Relaxed structures from a DFT study of an adlayer of atomic N on Si-terminated IrSi(011) (axes b < a < c)

They can include metastable forms and reference structures, such as a clean host or a free molecule. Learned potentials proposed many of the starting structures, and made any amorphous part.

A slab (Ir48N17Si48), relaxed in rev-vdW-DF2 with the first 48 atoms held:
113
Lattice="13.176 0 0 -5.5698 11.9409 0 0 0 22.5" pbc="T T F"
Si 6.923 2.416 6
Si -0.296 2.818 6
Si 2.237 5.401 6
Si 8.194 5.803 6
Si -2.449 8.386 6
Si 3.507 8.788 6
Si 6.04 11.371 6
Si -1.179 11.774 6
Ir 0.398 0.6 6.788
Ir 4.62 2.107 6.788
Ir 8.888 3.585 6.788
Ir -0.066 5.092 6.788
Ir 4.201 6.571 6.788
Ir 8.423 8.078 6.788
Ir -0.485 9.556 6.788
Ir 3.737 11.063 6.788
Ir 6.696 0.194 7.05
Ir 10.963 1.672 7.05
Ir 2.009 3.179 7.05
Ir 6.277 4.657 7.05
Ir -2.677 6.164 7.05
Ir 1.59 7.643 7.05
Ir 5.812 9.15 7.05
Ir -3.096 10.628 7.05
Si 2.703 0.961 7.837
Si 8.66 1.364 7.837
Si 11.193 3.947 7.837
Si 3.973 4.349 7.837
Si 6.506 6.932 7.837
Si -0.713 7.334 7.837
Si 1.82 9.917 7.837
Si 7.777 10.319 7.837
Si 12.434 0.724 8.916
Si 5.215 1.126 8.916
Si 7.747 3.709 8.916
Si 0.528 4.111 8.916
Si 3.061 6.694 8.916
Si 9.018 7.096 8.916
Si -1.625 9.68 8.916
Si 4.331 10.082 8.916
Ir 10.131 0.415 9.704
Ir 1.222 1.894 9.704
Ir 5.444 3.401 9.704
Ir 9.712 4.879 9.704
Ir 0.758 6.386 9.704
Ir 5.025 7.864 9.704
Ir -3.929 9.371 9.704
Ir 0.339 10.849 9.704
Ir 11.808 2.901 9.834
Ir -1.901 7.456 9.842
Ir 7.524 1.528 9.91
Ir 2.432 8.939 9.899
Ir 6.618 10.438 9.853
Ir 2.805 4.501 9.963
Ir 7.083 5.931 9.957
Ir -2.269 11.868 10.097
Si -1.187 5.24 10.548
Si 9.591 2.607 10.633
Si 2.667 11.178 10.641
Si 3.464 2.264 10.673
Si 4.72 5.767 10.736
Si 7.445 8.269 10.713
Si 0.145 8.566 10.656
Si -4.605 11.649 10.764
Si 5.864 2.353 11.758
Si 8.268 4.764 11.755
Si -1.099 10.494 11.771
Si 5.058 11.282 11.853
Si 0.979 5.583 12.1
Ir 5.629 9.024 12.142
Ir 6.759 0.223 12.179
Ir 10.359 5.823 12.216
Ir 1.924 3.011 12.341
Ir -0.7 3.846 12.376
Ir 5.957 4.592 12.414
Ir 10.891 1.632 12.498
Ir 8.177 2.498 12.489
Ir -3.396 10.268 12.495
Ir 3.248 5.762 12.595
Ir 7.556 6.865 12.575
Ir 1.434 7.879 12.592
Ir -1.291 8.283 12.564
Ir 7.248 11.392 12.633
Ir 4.057 1.004 12.678
Ir 3.073 10.196 12.806
Si 0.054 1.632 13.127
N 9.229 4.276 13.187
Si 3.826 8.02 13.195
N -0.333 11.261 13.193
N 3.262 3.993 13.369
Si -3.595 7.877 13.42
N 4.256 11.88 13.409
N 0.108 5.329 13.623
N -2.995 11.774 13.642
N 0.229 8.725 13.885
Si 7.204 8.938 13.921
Si 8.337 0.491 14.149
N -2.293 6.88 14.063
Si 0.857 10.332 14.056
Si 4.603 3.326 14.217
N -4.26 9.272 14.209
Si 10.021 3.156 14.311
Si -1.487 5.345 14.287
N 4.094 6.755 14.318
N 1.082 2.231 14.396
Si 5.699 6.146 14.37
Si 2.479 1.303 14.5
N 8.598 2.147 14.614
N 6.955 7.307 14.604
N 5.771 4.456 14.702
N 4.125 1.78 14.787
N 2.149 10.988 14.947
N 11.084 4.092 15.216

A slab (Ir48N17Si48), relaxed in rev-vdW-DF2 with the first 48 atoms held:
113
Lattice="13.176 0 0 -5.5698 11.9409 0 0 0 22.5" pbc="T T F"
Si 6.923 2.416 6
Si -0.296 2.818 6
Si 2.237 5.401 6
Si 8.194 5.803 6
Si -2.449 8.386 6
Si 3.507 8.788 6
Si 6.04 11.371 6
Si -1.179 11.774 6
Ir 0.398 0.6 6.788
Ir 4.62 2.107 6.788
Ir 8.888 3.585 6.788
Ir -0.066 5.092 6.788
Ir 4.201 6.571 6.788
Ir 8.423 8.078 6.788
Ir -0.485 9.556 6.788
Ir 3.737 11.063 6.788
Ir 6.696 0.194 7.05
Ir 10.963 1.672 7.05
Ir 2.009 3.179 7.05
Ir 6.277 4.657 7.05
Ir -2.677 6.164 7.05
Ir 1.59 7.643 7.05
Ir 5.812 9.15 7.05
Ir -3.096 10.628 7.05
Si 2.703 0.961 7.837
Si 8.66 1.364 7.837
Si 11.193 3.947 7.837
Si 3.973 4.349 7.837
Si 6.506 6.932 7.837
Si -0.713 7.334 7.837
Si 1.82 9.917 7.837
Si 7.777 10.319 7.837
Si 12.434 0.724 8.916
Si 5.215 1.126 8.916
Si 7.747 3.709 8.916
Si 0.528 4.111 8.916
Si 3.061 6.694 8.916
Si 9.018 7.096 8.916
Si -1.625 9.68 8.916
Si 4.331 10.082 8.916
Ir 10.131 0.415 9.704
Ir 1.222 1.894 9.704
Ir 5.444 3.401 9.704
Ir 9.712 4.879 9.704
Ir 0.758 6.386 9.704
Ir 5.025 7.864 9.704
Ir -3.929 9.371 9.704
Ir 0.339 10.849 9.704
Ir -1.339 2.934 9.847
Ir 7.534 1.538 9.896
Ir -1.883 7.477 9.86
Ir 2.407 8.883 9.877
Ir 6.664 10.476 9.923
Ir 2.831 4.503 9.979
Ir 7.096 5.945 9.99
Ir -2.273 11.871 10.073
Si -1.193 5.264 10.546
Si 2.617 11.196 10.534
Si 3.468 2.261 10.645
Si 9.558 2.651 10.58
Si 7.431 8.254 10.745
Si 0.138 8.567 10.742
Si 4.732 5.798 10.79
Si -4.6 11.579 11.074
Si 4.891 11.084 11.722
Si 5.934 2.346 11.763
Si 8.326 4.76 11.801
Si 1.117 5.274 11.834
Si -1.2 10.544 11.886
Ir 6.863 0.224 12.198
Ir 10.386 5.844 12.222
Ir 5.679 8.955 12.246
Ir 10.971 1.671 12.259
Ir 1.98 2.949 12.371
Ir -0.715 3.861 12.433
Ir 6.027 4.583 12.398
Ir 8.258 2.47 12.545
Ir 2.877 9.845 12.483
Ir 4.13 0.963 12.584
Ir 3.303 5.555 12.658
Ir 7.624 6.876 12.651
Ir 1.361 7.57 12.676
Ir -1.252 8.376 12.666
Ir 7 11.443 12.976
Si 0.084 1.674 13.098
Si 3.854 7.798 13.084
Ir -3.368 10.704 13.125
N 10.325 0.031 13.236
N -0.167 11.222 13.2
N 9.297 4.287 13.254
N 0.362 5.732 13.447
Si -3.466 7.913 13.378
N 3.271 3.849 13.557
Si 8.742 0.347 13.991
N 0.276 8.621 14.035
N 6.393 9.798 13.957
Si 1.039 10.187 13.956
Si 10.27 3.081 14.093
Si -1.207 5.533 14.149
N -2.237 6.882 14.116
Si 2.527 0.829 14.294
N 1.28 2.007 14.281
Si 4.586 3.066 14.309
N 4.205 6.619 14.296
Si 5.782 5.921 14.42
Si 7.491 8.593 14.379
N -4.066 9.179 14.396
N 8.925 2.004 14.582
N -1.51 3.94 14.686
N 5.804 4.2 14.676
N 2.49 10.827 14.656
N 4.103 1.49 14.77
N 7.064 6.998 14.825

A slab (Ir48N17Si48), relaxed in rev-vdW-DF2 with the first 48 atoms held:
113
Lattice="13.176 0 0 -5.5698 11.9409 0 0 0 22.5" pbc="T T F"
Si 6.923 2.416 6
Si -0.296 2.818 6
Si 2.237 5.401 6
Si 8.194 5.803 6
Si -2.449 8.386 6
Si 3.507 8.788 6
Si 6.04 11.371 6
Si -1.179 11.774 6
Ir 0.398 0.6 6.788
Ir 4.62 2.107 6.788
Ir 8.888 3.585 6.788
Ir -0.066 5.092 6.788
Ir 4.201 6.571 6.788
Ir 8.423 8.078 6.788
Ir -0.485 9.556 6.788
Ir 3.737 11.063 6.788
Ir 6.696 0.194 7.05
Ir 10.963 1.672 7.05
Ir 2.009 3.179 7.05
Ir 6.277 4.657 7.05
Ir -2.677 6.164 7.05
Ir 1.59 7.643 7.05
Ir 5.812 9.15 7.05
Ir -3.096 10.628 7.05
Si 2.703 0.961 7.837
Si 8.66 1.364 7.837
Si 11.193 3.947 7.837
Si 3.973 4.349 7.837
Si 6.506 6.932 7.837
Si -0.713 7.334 7.837
Si 1.82 9.917 7.837
Si 7.777 10.319 7.837
Si 12.434 0.724 8.916
Si 5.215 1.126 8.916
Si 7.747 3.709 8.916
Si 0.528 4.111 8.916
Si 3.061 6.694 8.916
Si 9.018 7.096 8.916
Si -1.625 9.68 8.916
Si 4.331 10.082 8.916
Ir 10.131 0.415 9.704
Ir 1.222 1.894 9.704
Ir 5.444 3.401 9.704
Ir 9.712 4.879 9.704
Ir 0.758 6.386 9.704
Ir 5.025 7.864 9.704
Ir -3.929 9.371 9.704
Ir 0.339 10.849 9.704
Ir -1.896 7.471 9.849
Ir 7.526 1.541 9.9
Ir -1.348 2.935 9.851
Ir 2.414 8.9 9.881
Ir 6.616 10.448 9.873
Ir 2.814 4.471 9.987
Ir 7.098 5.959 9.982
Ir -2.269 11.862 10.091
Si 9.565 2.64 10.593
Si -1.178 5.265 10.551
Si 2.609 11.214 10.554
Si 3.497 2.254 10.682
Si 7.414 8.273 10.734
Si 0.162 8.543 10.709
Si 4.721 5.763 10.777
Si -4.597 11.628 10.812
Si 5.893 2.364 11.761
Si 8.332 4.8 11.777
Si -1.031 10.569 11.825
Si 4.88 11.162 11.806
Si 1.158 5.201 11.927
Ir 6.791 0.244 12.204
Ir 10.371 5.879 12.208
Ir 5.648 9.006 12.21
Ir 10.923 1.627 12.328
Ir 1.84 2.941 12.254
Ir -0.819 3.877 12.428
Ir 6.038 4.582 12.383
Ir 8.209 2.513 12.512
Ir 2.825 9.892 12.512
Ir 4.103 1.04 12.642
Ir 7.603 6.919 12.65
Ir -1.239 8.367 12.606
Ir -3.351 10.336 12.555
Ir 3.367 5.442 12.7
Ir 1.333 7.529 12.66
Ir 7.135 11.43 12.674
Si 3.774 7.795 12.937
Si 0.024 1.683 13.132
N 9.27 4.322 13.237
N 10.039 0.053 13.28
N -0.217 11.24 13.279
Si -3.476 7.936 13.386
N 0.321 5.739 13.462
N -2.972 11.897 13.652
N 6.478 9.925 13.809
Si 8.515 0.395 14.04
Si 4.442 3.673 14.018
N 0.244 8.607 14
Si 0.972 10.19 14.013
Si 10.186 3.096 14.116
N -2.251 6.904 14.088
Si -1.244 5.54 14.169
N 4.21 6.72 14.201
Si 7.569 8.741 14.322
Si 2.466 1.488 14.388
N 1.03 2.346 14.382
Si 5.824 6.15 14.393
N -3.975 9.244 14.403
N 4.065 2.089 14.605
N 8.768 2.085 14.565
N -1.603 3.969 14.708
N 5.832 4.458 14.673
N 7.101 7.188 14.833
N 2.381 10.836 14.756

A slab (Ir48N18Si48), relaxed in rev-vdW-DF2 with the first 48 atoms held:
114
Lattice="13.176 0 0 -5.5698 11.9409 0 0 0 22.5" pbc="T T F"
Si 6.923 2.416 6
Si -0.296 2.818 6
Si 2.237 5.401 6
Si 8.194 5.803 6
Si -2.449 8.386 6
Si 3.507 8.788 6
Si 6.04 11.371 6
Si -1.179 11.774 6
Ir 0.398 0.6 6.788
Ir 4.62 2.107 6.788
Ir 8.888 3.585 6.788
Ir -0.066 5.092 6.788
Ir 4.201 6.571 6.788
Ir 8.423 8.078 6.788
Ir -0.485 9.556 6.788
Ir 3.737 11.063 6.788
Ir 6.696 0.194 7.05
Ir 10.963 1.672 7.05
Ir 2.009 3.179 7.05
Ir 6.277 4.657 7.05
Ir -2.677 6.164 7.05
Ir 1.59 7.643 7.05
Ir 5.812 9.15 7.05
Ir -3.096 10.628 7.05
Si 2.703 0.961 7.837
Si 8.66 1.364 7.837
Si 11.193 3.947 7.837
Si 3.973 4.349 7.837
Si 6.506 6.932 7.837
Si -0.713 7.334 7.837
Si 1.82 9.917 7.837
Si 7.777 10.319 7.837
Si 12.434 0.724 8.916
Si 5.215 1.126 8.916
Si 7.747 3.709 8.916
Si 0.528 4.111 8.916
Si 3.061 6.694 8.916
Si 9.018 7.096 8.916
Si -1.625 9.68 8.916
Si 4.331 10.082 8.916
Ir 10.131 0.415 9.704
Ir 1.222 1.894 9.704
Ir 5.444 3.401 9.704
Ir 9.712 4.879 9.704
Ir 0.758 6.386 9.704
Ir 5.025 7.864 9.704
Ir -3.929 9.371 9.704
Ir 0.339 10.849 9.704
Ir 11.806 2.899 9.825
Ir -1.899 7.454 9.838
Ir 7.524 1.533 9.91
Ir 2.442 8.941 9.904
Ir 6.621 10.433 9.862
Ir 2.806 4.495 9.964
Ir 7.096 5.954 9.988
Ir -2.276 11.858 10.118
Si -1.178 5.242 10.522
Si 9.58 2.623 10.614
Si 0.153 8.569 10.629
Si 2.65 11.193 10.615
Si 3.469 2.253 10.671
Si 4.742 5.753 10.719
Si 7.436 8.264 10.74
Si -4.616 11.637 10.822
Si 5.875 2.357 11.765
Si 8.301 4.792 11.776
Si -1.089 10.491 11.786
Si 5.067 11.311 11.79
Si 1.034 5.536 12.075
Ir 6.771 0.227 12.186
Ir 10.41 5.794 12.215
Ir 5.696 9.078 12.218
Ir -0.668 3.845 12.348
Ir 10.931 1.66 12.437
Ir 1.961 2.997 12.353
Ir 6.003 4.593 12.416
Ir 8.197 2.508 12.493
Ir 1.484 7.831 12.543
Ir -3.363 10.219 12.544
Ir 3.305 5.722 12.583
Ir -1.212 8.269 12.552
Ir 4.069 0.991 12.688
Ir 7.596 6.897 12.654
Ir 3.093 10.16 12.744
Ir 7.22 11.461 12.751
Si 3.867 7.967 13.095
Si 0.075 1.707 13.2
N 9.269 4.271 13.199
N -0.311 11.245 13.209
N 4.303 11.851 13.338
N 3.307 3.967 13.384
Si -3.421 7.827 13.431
N 0.215 5.275 13.625
N -3.005 11.771 13.643
N 6.566 9.914 13.829
N 0.31 8.691 13.857
Si 0.91 10.305 14.018
Si 8.403 0.469 14.1
N -2.152 6.794 14.051
Si 4.629 3.281 14.234
Si 10.081 3.131 14.295
Si -1.37 5.27 14.297
N 4.185 6.753 14.268
Si 7.605 8.672 14.333
Si 5.765 6.088 14.4
N -3.926 9.136 14.444
Si 2.495 1.289 14.518
N 1.117 2.248 14.473
N 8.669 2.111 14.599
N 5.801 4.396 14.714
N 4.144 1.743 14.81
N 7.059 7.129 14.81
N 2.253 10.927 14.865
N 11.158 4.034 15.215

A slab (Ir48N18Si48), relaxed in rev-vdW-DF2 with the first 48 atoms held:
114
Lattice="13.176 0 0 -5.5698 11.9409 0 0 0 22.5" pbc="T T F"
Si 6.923 2.416 6
Si -0.296 2.818 6
Si 2.237 5.401 6
Si 8.194 5.803 6
Si -2.449 8.386 6
Si 3.507 8.788 6
Si 6.04 11.371 6
Si -1.179 11.774 6
Ir 0.398 0.6 6.788
Ir 4.62 2.107 6.788
Ir 8.888 3.585 6.788
Ir -0.066 5.092 6.788
Ir 4.201 6.571 6.788
Ir 8.423 8.078 6.788
Ir -0.485 9.556 6.788
Ir 3.737 11.063 6.788
Ir 6.696 0.194 7.05
Ir 10.963 1.672 7.05
Ir 2.009 3.179 7.05
Ir 6.277 4.657 7.05
Ir -2.677 6.164 7.05
Ir 1.59 7.643 7.05
Ir 5.812 9.15 7.05
Ir -3.096 10.628 7.05
Si 2.703 0.961 7.837
Si 8.66 1.364 7.837
Si 11.193 3.947 7.837
Si 3.973 4.349 7.837
Si 6.506 6.932 7.837
Si -0.713 7.334 7.837
Si 1.82 9.917 7.837
Si 7.777 10.319 7.837
Si 12.434 0.724 8.916
Si 5.215 1.126 8.916
Si 7.747 3.709 8.916
Si 0.528 4.111 8.916
Si 3.061 6.694 8.916
Si 9.018 7.096 8.916
Si -1.625 9.68 8.916
Si 4.331 10.082 8.916
Ir 10.131 0.415 9.704
Ir 1.222 1.894 9.704
Ir 5.444 3.401 9.704
Ir 9.712 4.879 9.704
Ir 0.758 6.386 9.704
Ir 5.025 7.864 9.704
Ir -3.929 9.371 9.704
Ir 0.339 10.849 9.704
Ir 2.396 8.867 9.803
Ir 7.526 1.549 9.894
Ir -1.329 2.957 9.925
Ir 2.774 4.465 9.898
Ir -1.907 7.449 9.923
Ir 6.598 10.447 9.889
Ir 7.092 5.955 9.978
Ir -2.255 11.866 10.105
Si 2.592 11.191 10.53
Si 9.59 2.636 10.614
Si 3.486 2.26 10.667
Si 4.705 5.785 10.707
Si -0.972 5.253 10.774
Si 7.445 8.279 10.777
Si -4.581 11.649 10.813
Si 0.748 8.071 11.343
Si -1.036 10.278 11.65
Si 5.817 2.357 11.804
Si 8.265 4.769 11.755
Si 4.658 11.052 11.924
Ir 6.714 0.215 12.137
Ir 5.529 8.927 12.148
Ir 1.806 2.783 12.242
Ir 10.381 5.813 12.201
Ir 10.864 1.485 12.339
Ir 5.891 4.604 12.35
Ir -3.34 10.111 12.441
Ir 8.127 2.482 12.467
Ir 3.132 5.474 12.451
Ir 2.519 9.693 12.452
Ir 7.035 11.233 12.537
Ir -0.878 3.756 12.613
Ir 7.489 6.833 12.631
Ir -1.261 8.152 12.649
Ir 4.003 1.045 12.709
Si 3.663 7.715 12.937
N -0.373 11.213 13.044
Si -0.053 1.531 13.246
N 9.217 4.269 13.181
N 9.903 0.001 13.366
Si -3.602 7.805 13.438
Si 1.023 4.868 13.472
Ir 1.216 7.4 13.518
N -3.012 11.657 13.474
N 6.374 9.82 13.792
N 2.469 3.946 13.889
Si 0.737 10.21 14.01
Si 8.389 0.409 14.075
Si 10.083 3.013 14.082
N -2.369 6.752 14.086
Si 4 3.201 14.238
N 3.938 6.636 14.238
Si 5.5 5.934 14.322
Si 7.4 8.576 14.338
N -0.14 8.744 14.262
Si -1.303 5.461 14.435
Si 2.114 1.02 14.499
N 5.378 4.192 14.471
N -4.133 9.071 14.47
N 8.625 2.091 14.555
N 0.336 5.905 14.69
N 6.816 6.997 14.721
N 0.522 1.315 14.842
N -1.753 3.859 14.783
N 2.026 11.002 14.788
N 3.691 1.638 14.876

A slab (Ir48N18Si48), relaxed in rev-vdW-DF2 with the first 48 atoms held:
114
Lattice="13.176 0 0 -5.5698 11.9409 0 0 0 22.5" pbc="T T F"
Si 6.923 2.416 6
Si -0.296 2.818 6
Si 2.237 5.401 6
Si 8.194 5.803 6
Si -2.449 8.386 6
Si 3.507 8.788 6
Si 6.04 11.371 6
Si -1.179 11.774 6
Ir 0.398 0.6 6.788
Ir 4.62 2.107 6.788
Ir 8.888 3.585 6.788
Ir -0.066 5.092 6.788
Ir 4.201 6.571 6.788
Ir 8.423 8.078 6.788
Ir -0.485 9.556 6.788
Ir 3.737 11.063 6.788
Ir 6.696 0.194 7.05
Ir 10.963 1.672 7.05
Ir 2.009 3.179 7.05
Ir 6.277 4.657 7.05
Ir -2.677 6.164 7.05
Ir 1.59 7.643 7.05
Ir 5.812 9.15 7.05
Ir -3.096 10.628 7.05
Si 2.703 0.961 7.837
Si 8.66 1.364 7.837
Si 11.193 3.947 7.837
Si 3.973 4.349 7.837
Si 6.506 6.932 7.837
Si -0.713 7.334 7.837
Si 1.82 9.917 7.837
Si 7.777 10.319 7.837
Si 12.434 0.724 8.916
Si 5.215 1.126 8.916
Si 7.747 3.709 8.916
Si 0.528 4.111 8.916
Si 3.061 6.694 8.916
Si 9.018 7.096 8.916
Si -1.625 9.68 8.916
Si 4.331 10.082 8.916
Ir 10.131 0.415 9.704
Ir 1.222 1.894 9.704
Ir 5.444 3.401 9.704
Ir 9.712 4.879 9.704
Ir 0.758 6.386 9.704
Ir 5.025 7.864 9.704
Ir -3.929 9.371 9.704
Ir 0.339 10.849 9.704
Ir -1.894 7.466 9.845
Ir 2.409 8.891 9.841
Ir -1.346 2.925 9.851
Ir 6.607 10.451 9.872
Ir 7.526 1.547 9.969
Ir 2.816 4.486 10
Ir 7.095 5.959 9.987
Ir -2.273 11.871 10.106
Si -1.174 5.246 10.548
Si 9.588 2.63 10.618
Si 2.594 11.228 10.573
Si 3.485 2.25 10.708
Si 4.755 5.765 10.741
Si 7.426 8.277 10.739
Si 0.2 8.518 10.719
Si -4.601 11.627 10.789
Si -1.096 10.457 11.673
Si 5.909 2.324 11.771
Si 8.339 4.839 11.763
Si 1.12 5.272 11.858
Si 4.823 11.185 11.861
Ir 10.422 5.887 12.199
Ir 5.655 9.023 12.197
Ir 6.937 0.271 12.403
Ir 10.973 1.614 12.377
Ir 1.954 2.977 12.396
Ir -0.73 3.817 12.426
Ir 6.033 4.569 12.408
Ir 8.254 2.595 12.537
Ir 2.847 9.829 12.459
Ir -3.386 10.224 12.515
Ir 3.341 5.647 12.609
Ir -1.22 8.32 12.592
Ir 7.147 11.388 12.642
Ir 4.104 0.987 12.704
Ir 7.575 6.903 12.655
Ir 1.376 7.561 12.717
N -0.27 11.206 13.014
Si 3.864 7.875 13.147
Si 0.101 1.617 13.155
N 9.337 4.389 13.211
N 10.073 0.023 13.401
Si -3.47 7.888 13.41
N 3.295 3.924 13.49
N 0.415 5.782 13.467
N -2.911 11.708 13.641
N 6.517 9.893 13.81
Si 0.968 10.235 13.891
N 0.215 8.668 14.024
Si 10.275 3.178 14.103
Si -1.155 5.558 14.129
N -2.201 6.893 14.09
Si 8.675 0.645 14.165
Si 4.66 3.216 14.245
N 4.202 6.67 14.323
Si 7.563 8.672 14.34
N 1.152 2.142 14.43
Si 5.795 6.026 14.41
N -3.979 9.174 14.443
Si 2.545 1.208 14.541
N 1.761 11.625 14.593
N 8.906 2.259 14.712
N -1.49 3.994 14.688
N 5.855 4.326 14.696
N 7.06 7.111 14.817
N 4.181 1.685 14.852
